Relaxed structures: I41/amd YSi2(103) on I-42d AgGaSe2(101)

4 cells of YSi2(103) on 4 of AgGaSe2(101), with [33-1] along [1-3-1]; the film is strained by +2.7% and −2.2% in the plane and −0.1% along its normal. The learned potential PET-MAD placed the film on the substrate, for up to three pairs of terminations. DFT then relaxed up to 6 Å on each side of the interface, with the rest of the substrate held and the rest of the film rigid, and the same atoms of each slab alone.

The interface (40 Ag, 40 Ga, 80 Se, 64 Si and 32 Y atoms), relaxed in r2SCAN+rVV10:
256
Lattice="8.9723 6.2408 0 -5.9815 12.4817 0 0 0 51.2" pbc="T T F"
Se -1.399 3.966 6.756
Se 4.583 3.966 6.756
Se -4.389 10.207 6.756
Se 1.592 10.207 6.756
Se 1.618 1.597 7.576
Se -1.373 7.838 7.576
Se 4.609 7.838 7.576
Se 1.618 14.079 7.576
Ga -0.353 5.726 7.845
Ga 5.629 5.726 7.845
Ga -3.344 11.967 7.845
Ga 2.638 11.967 7.845
Ga 2.992 3.384 8.43
Ga 0.001 9.625 8.43
Ga 5.983 9.625 8.43
Ga 2.992 15.865 8.43
Se 1.634 5.357 9.06
Se 7.616 5.357 9.06
Se -1.356 11.598 9.06
Se 4.625 11.598 9.06
Ag 0.161 1.218 9.731
Ag -2.83 7.459 9.731
Ag 3.152 7.459 9.731
Ag 0.161 13.699 9.731
Se 1.282 9.176 10.45
Se 7.264 9.176 10.45
Se -1.709 15.416 10.45
Se 4.273 15.416 10.45
Ag 0 4.845 11.07
Ag 5.981 4.845 11.07
Ag -2.991 11.086 11.07
Ag 2.991 11.086 11.07
Se -1.495 6.859 11.925
Se 4.486 6.859 11.925
Se -4.486 13.1 11.925
Se 1.495 13.1 11.925
Ga 2.991 2.449 12.42
Ga 0 8.69 12.42
Ga 5.981 8.69 12.42
Ga 2.991 14.931 12.42
Se 1.679 4.367 13.076
Se -1.311 10.608 13.076
Se 4.67 10.608 13.076
Se 1.679 16.849 13.076
Ga 0 0.045 13.733
Ga -2.991 6.286 13.733
Ga 2.991 6.286 13.733
Ga 0 12.527 13.733
Se 1.495 8.116 14.227
Se 7.477 8.116 14.227
Se -1.495 14.357 14.227
Se 4.486 14.357 14.227
Ag 0 3.882 15.045
Ag -2.991 10.123 15.045
Ag 2.991 10.123 15.045
Ag 0 16.364 15.045
Se -1.679 5.801 15.701
Se 4.302 5.801 15.701
Se -4.67 12.041 15.701
Se 1.311 12.041 15.701
Ag 0 7.719 16.358
Ag 5.981 7.719 16.358
Ag -2.991 13.96 16.358
Ag 2.991 13.96 16.358
Se 1.495 3.485 17.175
Se -1.495 9.726 17.175
Se 4.486 9.726 17.175
Se 1.495 15.967 17.175
Ga 2.991 5.315 17.67
Ga 0 11.556 17.67
Ga 5.982 11.556 17.67
Ga 2.991 17.797 17.67
Se 1.679 7.234 18.326
Se 7.661 7.234 18.326
Se -1.311 13.475 18.326
Se 4.67 13.475 18.326
Ga 0 2.912 18.983
Ga -2.991 9.152 18.983
Ga 2.991 9.152 18.983
Ga 0 15.393 18.983
Se -1.495 4.742 19.477
Se 4.486 4.742 19.477
Se -4.486 10.983 19.477
Se 1.495 10.983 19.477
Ag 0 6.749 20.295
Ag 5.981 6.749 20.295
Ag -2.991 12.989 20.295
Ag 2.991 12.989 20.295
Se 1.311 2.426 20.951
Se -1.679 8.667 20.951
Se 4.302 8.667 20.951
Se 1.311 14.908 20.951
Ag 2.991 4.345 21.608
Ag 0 10.586 21.608
Ag 5.981 10.586 21.608
Ag 2.991 16.826 21.608
Se 1.495 6.352 22.425
Se 7.477 6.352 22.425
Se -1.495 12.592 22.425
Se 4.486 12.592 22.425
Ga 0 1.941 22.92
Ga -2.991 8.182 22.92
Ga 2.991 8.182 22.92
Ga 0 14.423 22.92
Se -1.311 3.86 23.576
Se 4.67 3.86 23.576
Se -4.302 10.1 23.576
Se 1.679 10.1 23.576
Ga 0 5.778 24.233
Ga 5.982 5.778 24.233
Ga -2.991 12.019 24.233
Ga 2.991 12.019 24.233
Se 1.495 1.368 24.727
Se -1.495 7.609 24.727
Se 4.486 7.609 24.727
Se 1.495 13.849 24.727
Ag 2.991 3.374 25.545
Ag 0 9.615 25.545
Ag 5.981 9.615 25.545
Ag 2.991 15.856 25.545
Se 1.311 5.293 26.201
Se 7.293 5.293 26.201
Se -1.679 11.534 26.201
Se 4.302 11.534 26.201
Ag 0.185 0.799 26.944
Ag -2.839 7.041 26.92
Ag 3.128 7.071 26.901
Ag 0.119 13.331 26.895
Se 1.609 9.154 27.521
Se 7.553 9.076 27.575
Se -1.375 15.37 27.632
Se 4.598 15.356 27.561
Ga 0.015 4.694 28.123
Ga 5.963 4.83 28.179
Ga -2.91 10.929 28.231
Ga 2.996 11.028 28.161
Se -1.338 6.494 28.985
Se 4.62 6.683 28.984
Se -4.257 12.819 29.004
Se 1.672 12.902 28.985
Ga 0.054 8.503 29.219
Ga 3.006 14.952 29.293
Ga 5.999 8.657 29.361
Ga 3.159 2.249 29.453
Se 1.836 4.274 29.681
Se 4.652 10.632 29.873
Se 1.649 16.851 29.859
Se -1.324 10.343 29.956
Se 1.185 7.861 31.216
Se 7.164 8.175 31.4
Ag -5.603 12.65 31.355
Se 4.188 14.668 31.403
Ag 0.211 3.44 31.48
Ag 3.297 6.145 31.462
Ag 3.116 9.683 31.65
Ag 1.629 12.244 31.594
Se -1.97 14.352 31.709
Ag -0.87 6.162 31.791
Ag 0.429 15.684 31.9
Ag -2.084 8.787 32.083
Si 5.194 5.229 32.779
Si 2.345 14.337 32.849
Si -2.95 6.479 33.1
Si 1.039 5.028 33.176
Si -5.051 11.807 33.649
Si 2.325 8.774 33.821
Si -1.375 10.432 33.791
Y 2.054 2.231 33.887
Y -1.753 3.708 33.887
Y -0.295 13.247 33.912
Si 6.082 7.045 33.998
Y 3.524 11.585 34.065
Si 4.585 3.479 34.586
Si 8.367 7.172 34.584
Y -0.291 7.472 34.632
Si 4.577 8.78 34.6
Si 0.792 10.399 34.624
Y 3.27 6.049 34.746
Y -4.007 9.016 34.652
Si -2.92 11.963 34.677
Y 1.327 16.828 34.7
Si 2.306 14.032 35.211
Si 0.703 4.603 35.415
Si -2.908 6.172 35.379
Si -2.241 13.674 36.132
Si -0.097 2.525 36.173
Si 5.235 10.333 36.186
Si 1.448 11.98 36.165
Si 5.055 4.508 36.752
Si -2.347 7.821 36.901
Y -1.228 10.714 36.941
Si 2.855 15.584 36.892
Si 1.376 6.221 36.953
Y 6.234 7.498 37.009
Y 2.534 9.128 36.984
Y -4.972 12.215 36.955
Si -0.153 7.848 37.643
Si -3.907 9.393 37.641
Y 3.942 12.775 37.643
Si 1.264 17.168 37.637
Y 2.428 3.392 37.682
Y -1.29 4.98 37.714
Si 3.629 6.207 37.664
Y 0.214 14.302 37.699
Si -0.226 2.155 38.453
Si 5.008 9.956 38.453
Si 1.269 11.516 38.453
Si -2.469 13.076 38.453
Si 7.956 6.335 39.19
Si 4.218 7.895 39.19
Si 0.479 9.455 39.19
Si -3.259 11.016 39.19
Y 5.272 5.093 39.909
Y 1.533 6.653 39.909
Y -2.205 8.213 39.909
Y 3.029 16.014 39.909
Si 0.408 3.803 39.962
Si 5.642 11.604 39.962
Si 1.904 13.164 39.962
Si -1.835 14.724 39.962
Si 2.608 3.837 40.678
Si -1.13 5.398 40.678
Y 6.732 8.789 40.711
Y 2.994 10.349 40.711
Y -0.744 11.91 40.711
Si 4.104 13.199 40.678
Y -4.483 13.47 40.711
Si 0.365 14.759 40.678
Si 7.788 5.977 41.454
Si 4.05 7.537 41.454
Si 0.311 9.098 41.454
Si -3.427 10.658 41.454
Si 3.234 5.447 42.218
Si -0.505 7.007 42.218
Si 4.729 14.808 42.218
Si 0.991 16.368 42.218
Y 0.568 4.236 43.025
Y 5.801 12.037 43.025
Y 2.063 13.597 43.025
Y -1.676 15.157 43.025
Si -0.556 1.316 43.083
Si 4.678 9.117 43.083
Si 0.94 10.677 43.083
Si -2.799 12.237 43.083
Y 5.721 6.236 43.616
Y 1.982 7.796 43.616
Y -1.756 9.356 43.616
Y 3.478 17.157 43.616
Si 1.657 1.369 43.923
Si 6.891 9.17 43.923
Si 3.153 10.73 43.923
Si -0.586 12.29 43.923
Si 3.099 5.149 44.476
Si -0.64 6.709 44.476
Si 4.594 14.51 44.476
Si 0.856 16.07 44.476

The strained slab of I41/amd YSi2(103) alone (64 Si and 32 Y atoms), relaxed in r2SCAN+rVV10:
96
Lattice="8.9723 6.2408 0 -5.9815 12.4817 0 0 0 25.6" pbc="T T F"
Si 4.612 3.308 7.155
Si 0.873 4.869 7.154
Si -2.865 6.429 7.154
Si 2.369 14.23 7.155
Si 6.035 7.054 7.727
Si 2.297 8.614 7.727
Si -1.442 10.175 7.728
Si -5.18 11.735 7.728
Y 1.976 2.187 8.032
Y -1.762 3.747 8.032
Y 3.472 11.548 8.032
Y -0.267 13.108 8.032
Si 8.262 7.15 8.458
Si 4.523 8.71 8.458
Si 0.785 10.27 8.458
Si -2.954 11.83 8.458
Y 3.395 5.763 8.622
Y -0.343 7.323 8.622
Y -4.081 8.883 8.622
Y 1.152 16.684 8.622
Si 0.735 4.535 9.399
Si 5.969 12.336 9.399
Si 2.231 13.896 9.399
Si -1.508 15.456 9.399
Si -0.101 2.44 10.156
Si 5.133 10.241 10.156
Si 1.395 11.801 10.156
Si -2.344 13.361 10.156
Si 5.09 4.616 10.917
Si 1.352 6.176 10.917
Y 6.215 7.483 10.913
Si -2.387 7.736 10.917
Y 2.476 9.043 10.914
Y -1.262 10.603 10.914
Y -5.001 12.163 10.913
Si 2.847 15.537 10.917
Si 3.561 6.228 11.633
Si -0.177 7.788 11.633
Si -3.916 9.348 11.633
Si 1.318 17.149 11.633
Y 2.427 3.359 11.706
Y -1.311 4.919 11.706
Y 3.922 12.72 11.706
Y 0.184 14.28 11.706
Si -0.239 2.137 12.447
Si 4.995 9.938 12.447
Si 1.257 11.498 12.447
Si -2.482 13.059 12.447
Si 7.943 6.317 13.184
Si 4.205 7.878 13.184
Si 0.466 9.438 13.184
Si -3.272 10.998 13.184
Y 5.259 5.075 13.902
Y 1.521 6.635 13.902
Y -2.218 8.195 13.902
Y 3.016 15.997 13.902
Si 0.395 3.785 13.955
Si 5.629 11.586 13.955
Si 1.891 13.147 13.955
Si -1.848 14.707 13.955
Si 2.596 3.82 14.671
Si -1.143 5.38 14.671
Y 6.72 8.772 14.705
Y 2.981 10.332 14.705
Y -0.757 11.892 14.705
Si 4.091 13.181 14.671
Y -4.496 13.452 14.705
Si 0.353 14.741 14.671
Si 7.776 5.96 15.447
Si 4.037 7.52 15.447
Si 0.299 9.08 15.447
Si -3.44 10.64 15.447
Si 3.221 5.429 16.212
Si -0.517 6.989 16.212
Si 4.716 14.791 16.212
Si 0.978 16.351 16.212
Y 0.555 4.218 17.018
Y 5.789 12.019 17.018
Y 2.05 13.579 17.018
Y -1.688 15.14 17.018
Si -0.569 1.298 17.077
Si 4.665 9.099 17.077
Si 0.927 10.659 17.077
Si -2.812 12.22 17.077
Y 5.708 6.218 17.61
Y 1.97 7.778 17.61
Y -1.769 9.338 17.61
Y 3.465 17.14 17.61
Si 1.644 1.351 17.917
Si 6.878 9.152 17.917
Si 3.14 10.713 17.917
Si -0.599 12.273 17.917
Si 3.086 5.131 18.47
Si -0.652 6.692 18.47
Si 4.581 14.493 18.47
Si 0.843 16.053 18.47

The interface (40 Ag, 40 Ga, 80 Se, 64 Si and 32 Y atoms), relaxed in r2SCAN+rVV10:
256
Lattice="8.9723 6.2408 0 -5.9815 12.4817 0 0 0 51.2" pbc="T T F"
Se 0.893 6.401 6.734
Se 6.875 6.401 6.734
Se -2.098 12.642 6.734
Se 3.884 12.642 6.734
Ag 2.8 4.954 7.28
Ag -0.191 11.195 7.28
Ag 5.791 11.195 7.28
Ag 2.8 17.436 7.28
Ag -0.307 1.465 8.067
Ag -3.298 7.706 8.067
Ag 2.684 7.706 8.067
Ag -0.307 13.947 8.067
Se -1.359 3.883 8.56
Se 4.622 3.883 8.56
Se -4.35 10.124 8.56
Se 1.631 10.124 8.56
Ga 0.081 5.856 8.895
Ga 6.063 5.856 8.895
Ga -2.909 12.097 8.895
Ga 3.072 12.097 8.895
Se 1.711 1.488 9.669
Se -1.28 7.729 9.669
Se 4.702 7.729 9.669
Se 1.711 13.97 9.669
Ga 2.996 3.444 10.31
Ga 0.005 9.684 10.31
Ga 5.987 9.684 10.31
Ga 2.996 15.925 10.31
Se 1.492 5.259 10.794
Se 7.474 5.259 10.794
Se -1.499 11.5 10.794
Se 4.483 11.5 10.794
Ag 0 1.016 11.615
Ag -2.991 7.256 11.615
Ag 2.991 7.257 11.615
Ag 0 13.497 11.615
Se 1.311 9.175 12.271
Se 7.293 9.175 12.271
Se -1.679 15.416 12.271
Se 4.302 15.416 12.271
Ag 0 4.853 12.928
Ag 5.982 4.853 12.928
Ag -2.991 11.094 12.928
Ag 2.991 11.094 12.928
Se -1.495 6.859 13.745
Se 4.486 6.859 13.745
Se -4.486 13.1 13.745
Se 1.495 13.1 13.745
Ga 2.991 2.449 14.24
Ga 0 8.69 14.24
Ga 5.981 8.69 14.24
Ga 2.991 14.931 14.24
Se 1.679 4.367 14.896
Se -1.311 10.608 14.896
Se 4.67 10.608 14.896
Se 1.679 16.849 14.896
Ga 0 0.045 15.553
Ga -2.991 6.286 15.553
Ga 2.991 6.286 15.553
Ga 0 12.527 15.553
Se 1.495 8.116 16.047
Se 7.477 8.116 16.047
Se -1.495 14.357 16.047
Se 4.486 14.357 16.047
Ag 0 3.882 16.865
Ag -2.991 10.123 16.865
Ag 2.991 10.123 16.865
Ag 0 16.364 16.865
Se -1.679 5.801 17.521
Se 4.302 5.801 17.521
Se -4.67 12.041 17.521
Se 1.311 12.041 17.521
Ag 0 7.719 18.178
Ag 5.981 7.719 18.178
Ag -2.991 13.96 18.178
Ag 2.991 13.96 18.178
Se 1.495 3.485 18.995
Se -1.495 9.726 18.995
Se 4.486 9.726 18.995
Se 1.495 15.967 18.995
Ga 2.991 5.315 19.49
Ga 0 11.556 19.49
Ga 5.982 11.556 19.49
Ga 2.991 17.797 19.49
Se 1.679 7.234 20.146
Se 7.661 7.234 20.146
Se -1.311 13.475 20.146
Se 4.67 13.475 20.146
Ga 0 2.912 20.803
Ga -2.991 9.152 20.803
Ga 2.991 9.152 20.803
Ga 0 15.393 20.803
Se -1.495 4.742 21.297
Se 4.486 4.742 21.297
Se -4.486 10.983 21.297
Se 1.495 10.983 21.297
Ag 0 6.749 22.115
Ag 5.981 6.749 22.115
Ag -2.991 12.989 22.115
Ag 2.991 12.989 22.115
Se 1.311 2.426 22.771
Se -1.679 8.667 22.771
Se 4.302 8.667 22.771
Se 1.311 14.908 22.771
Ag 2.991 4.345 23.427
Ag 0 10.586 23.427
Ag 5.981 10.586 23.427
Ag 2.991 16.826 23.427
Se 1.495 6.352 24.245
Se 7.477 6.352 24.245
Se -1.495 12.592 24.245
Se 4.486 12.592 24.245
Ga 0 1.941 24.74
Ga -2.991 8.182 24.74
Ga 2.991 8.182 24.74
Ga 0 14.423 24.74
Se -1.311 3.86 25.396
Se 4.67 3.86 25.396
Se -4.302 10.1 25.396
Se 1.679 10.1 25.396
Ga 0 5.778 26.052
Ga 5.982 5.778 26.052
Ga -2.991 12.019 26.052
Ga 2.991 12.019 26.052
Se 1.495 1.368 26.547
Se -1.495 7.609 26.547
Se 4.486 7.609 26.547
Se 1.495 13.849 26.547
Ag -0.078 9.675 27.334
Ag 2.961 3.399 27.382
Ag 5.931 9.66 27.356
Ag 3.023 15.821 27.38
Se 1.289 5.331 28.003
Se 7.359 5.314 28
Se -1.7 11.623 28.035
Se 4.305 11.596 28.027
Ag 3.067 7.096 28.684
Ag -2.948 7.302 28.742
Ag 0.12 0.976 28.797
Ag 0.21 13.408 28.777
Se -1.37 3.05 29.373
Se 1.516 9.108 29.355
Se -1.453 15.372 29.432
Se 4.379 15.438 29.593
Ga -3.222 11.122 29.813
Ga 5.912 4.829 29.857
Ga 2.921 10.998 29.921
Ga -0.015 4.912 30.003
Se 4.857 6.842 30.53
Se -1.458 6.676 30.844
Se 1.595 12.701 30.828
Se -4.246 13.012 30.921
Ga 0.067 8.51 31.181
Ga 3.074 2.592 31.34
Se 1.844 4.682 31.536
Ga 6.663 8.519 31.499
Se -1.427 10.513 31.54
Se 4.656 10.402 31.589
Ga 3.201 14.496 31.706
Se 1.12 16.226 31.737
Si 2.555 17.621 32.975
Si 4.862 6.453 33.071
Si -2.752 9.285 33.095
Si 1.306 7.939 33.155
Si 4.93 11.94 33.501
Si -0.431 4.188 33.7
Si 3.431 2.657 33.769
Y -3.8 12.259 33.86
Si 1.238 13.668 33.945
Y 0.104 10.77 33.996
Y 7.413 7.621 34.13
Y 3.773 9.104 34.062
Si 1.129 2.593 34.544
Y 2.301 5.512 34.467
Y -1.385 6.997 34.498
Si -1.006 13.489 34.472
Si 2.77 11.987 34.572
Y 3.807 14.937 34.591
Y 0.024 16.519 34.551
Si 6.401 10.44 34.705
Si -2.422 9.95 35.318
Si 2.683 17.624 35.318
Si 4.91 6.733 35.395
Si 1.184 8.379 35.39
Si 0.563 0.988 36.149
Si -1.667 12.002 36.15
Si 5.739 8.791 36.221
Si 2.115 10.413 36.171
Si 0.584 6.666 36.843
Si -3.092 8.237 36.771
Y 3.199 2.243 36.939
Si 4.321 5.121 36.925
Si 2.113 16.041 36.92
Y -0.527 3.8 36.969
Y 4.727 11.628 37.032
Y 0.994 13.19 36.982
Si 2.117 5.075 37.62
Si -1.598 6.659 37.647
Si -0.109 15.994 37.621
Y 7.016 6.363 37.7
Y 3.25 7.925 37.711
Y -0.471 9.509 37.672
Y -4.195 11.069 37.678
Si 3.691 14.453 37.654
Si 0.714 1.381 38.457
Si 5.948 9.183 38.457
Si 2.209 10.743 38.457
Si -1.529 12.303 38.457
Si 1.504 3.442 39.194
Si -2.234 5.002 39.194
Si 2.999 12.803 39.194
Si -0.739 14.364 39.194
Y 4.188 4.684 39.913
Y 0.45 6.245 39.913
Y -3.289 7.805 39.913
Y 1.945 15.606 39.913
Si 5.313 7.534 39.966
Si 1.575 9.095 39.966
Si -2.164 10.655 39.966
Si 3.07 18.456 39.966
Y -1.011 2.548 40.715
Si 6.852 5.94 40.682
Si 3.113 7.5 40.682
Si -0.625 9.06 40.682
Y 4.223 10.349 40.715
Si -4.364 10.62 40.682
Y 0.485 11.909 40.715
Y -3.254 13.47 40.715
Si 1.672 3.8 41.458
Si -2.067 5.36 41.458
Si 3.167 13.161 41.458
Si -0.571 14.721 41.458
Si 6.226 4.33 42.222
Si 2.488 5.89 42.222
Si -1.251 7.451 42.222
Si 3.983 15.252 42.222
Y 5.154 7.102 43.028
Y 1.416 8.662 43.028
Y -2.323 10.222 43.028
Y 2.911 18.023 43.028
Si 1.044 2.221 43.087
Si 6.277 10.022 43.087
Si 2.539 11.582 43.087
Si -1.199 13.142 43.087
Y 3.739 3.541 43.62
Y 0.001 5.102 43.62
Y 5.235 12.903 43.62
Y 1.496 14.463 43.62
Si 7.803 8.408 43.927
Si 4.064 9.969 43.927
Si 0.326 11.529 43.927
Si -3.412 13.089 43.927
Si 6.361 4.628 44.48
Si 2.623 6.188 44.48
Si -1.116 7.749 44.48
Si 4.118 15.55 44.48
